Relaxed structures from a DFT study of these cases:
- an inhibitor layer of bis(dimethylamino)dimethylsilane (bound by SiMe2(NMe2)2 + H* → SiC4H12N* + C2H7N) on amorphous HfO2 with 6.7 OH per nm²
- a full inhibitor layer of bis(dimethylamino)dimethylsilane (bound by SiMe2(NMe2)2 + H* → SiC4H12N* + C2H7N) on amorphous HfO2 with 6.7 OH per nm²

They can include metastable forms and reference structures, such as a clean host or a free molecule. Learned potentials proposed many of the starting structures, and made any amorphous part.

A slab (C4H25Hf28NO63Si), relaxed in r2SCAN+rVV10 with the first 49 atoms held:
122
Lattice="11.0452 0 0 -0.3012 10.8186 0 0 0 30" pbc="T T F"
H 3.936 6.808 6
O 4.147 7.473 6.655
H 0.503 1.544 7.021
H 2.618 3.776 7.005
O 1.034 0.885 7.479
O 1.971 3.436 7.627
H 6.892 8.544 7.691
O 1.544 9.102 7.87
O 9.528 8.735 8.066
Hf 3.057 7.979 8.209
H 4.377 10.627 8.22
O 2.018 6.307 8.3
O 4.565 9.685 8.312
O 6.901 8.257 8.61
Hf -0.088 9.996 8.559
O 10.165 4.413 8.75
Hf 2.333 1.742 8.914
O 4.261 1.958 8.916
Hf 1.026 4.792 8.981
H 6.879 6.044 8.958
O 9.872 0.572 9.287
O 6.962 5.309 9.578
O 7.571 2.533 9.751
Hf 8.725 8.243 9.782
O 1.72 0.124 9.932
Hf 5.617 9.168 10.042
O 1.548 3.061 10.13
Hf 8.717 4.309 10.109
O 3.958 7.954 10.117
Hf 5.618 2.347 10.356
O 9.403 6.454 10.389
O 10.53 9.066 10.431
O 5.564 0.263 10.567
Hf 8.797 1.012 10.78
O 7.66 9.826 10.836
O 0.983 5.385 10.872
O 5.046 4.194 10.951
O 6.887 7.56 10.973
O 9.74 2.813 11.216
Hf 6.206 5.764 11.69
O 1.466 8.172 11.661
Hf 0.733 10.249 11.7
Hf -0.152 6.857 11.828
Hf 0.517 3.438 11.92
O 7.726 4.499 11.956
O 4.279 2.079 12.061
O 6.846 1.814 12.203
Hf 3.387 7.977 12.179
O 5.192 9.052 12.168
O 9.958 0.164 12.263
O 0.983 1.479 12.34
O 4.173 6.113 12.331
O 2.795 10.178 12.548
Hf 5.152 0.299 12.636
O 10.296 5.039 12.596
Hf 7.386 8.699 12.742
Hf 4.029 3.997 12.778
O 9.41 8.092 12.795
O 2.085 3.892 13.154
O 6.739 6.889 13.464
O 6.694 10.46 13.485
Hf 7.485 3.129 13.605
O 5.785 4.259 13.603
O 0.454 9.905 13.73
O 0.397 6.869 13.919
Hf 10.79 1.062 13.99
O -0.07 3.155 14.223
O 3.02 8.11 14.244
O 8.864 1.729 14.264
O 4.439 0.139 14.53
Hf 10.23 5.154 14.581
O 8.286 4.703 14.81
Hf 10.164 8.599 14.755
O 7.942 8.765 14.836
Hf 2.257 10.088 14.76
H 5.794 4.897 14.898
O 3.206 5.203 15.019
Hf 7.911 0.134 15.138
O 1.569 1.225 15.072
O 6.568 1.874 15.085
Hf 1.863 3.325 15.147
O 3.896 2.857 15.218
Hf 7.432 6.704 15.369
Hf 1.934 6.801 15.375
O 9.628 10.521 15.394
O 9.469 6.841 15.622
O 0.749 5.046 15.824
O 5.874 5.336 15.824
O 0.998 8.619 15.864
Hf 4.927 1.353 16.082
O 3.115 10.7 16.708
O 6.251 10.726 16.714
Hf 4.203 4.659 16.79
O 6.68 7.635 16.978
H 6.15 9.805 17.015
O 2.365 3.579 17.232
O 2.967 6.446 17.179
H 2.504 10.787 17.445
H 7.549 4.524 17.539
H 6.085 7.124 17.544
O 5.042 2.811 17.56
H 1.689 4.166 17.592
H 8.216 2.928 17.846
H 3.152 6.94 17.979
H 5.718 2.982 18.294
C 7.924 3.87 18.327
O 5.027 5.45 18.48
H 8.822 4.32 18.772
N 6.873 3.624 19.315
H 7.647 6.775 19.437
Si 5.909 5.038 19.775
H 7.633 1.743 19.857
C 7.317 2.678 20.333
C 7.022 6.447 20.271
H 6.435 7.311 20.593
H 8.169 3.058 20.915
H 4.234 3.622 20.922
H 6.504 2.448 21.02
H 7.677 6.165 21.1
C 4.805 4.517 21.181
H 4.086 5.315 21.384
H 5.348 4.322 22.108
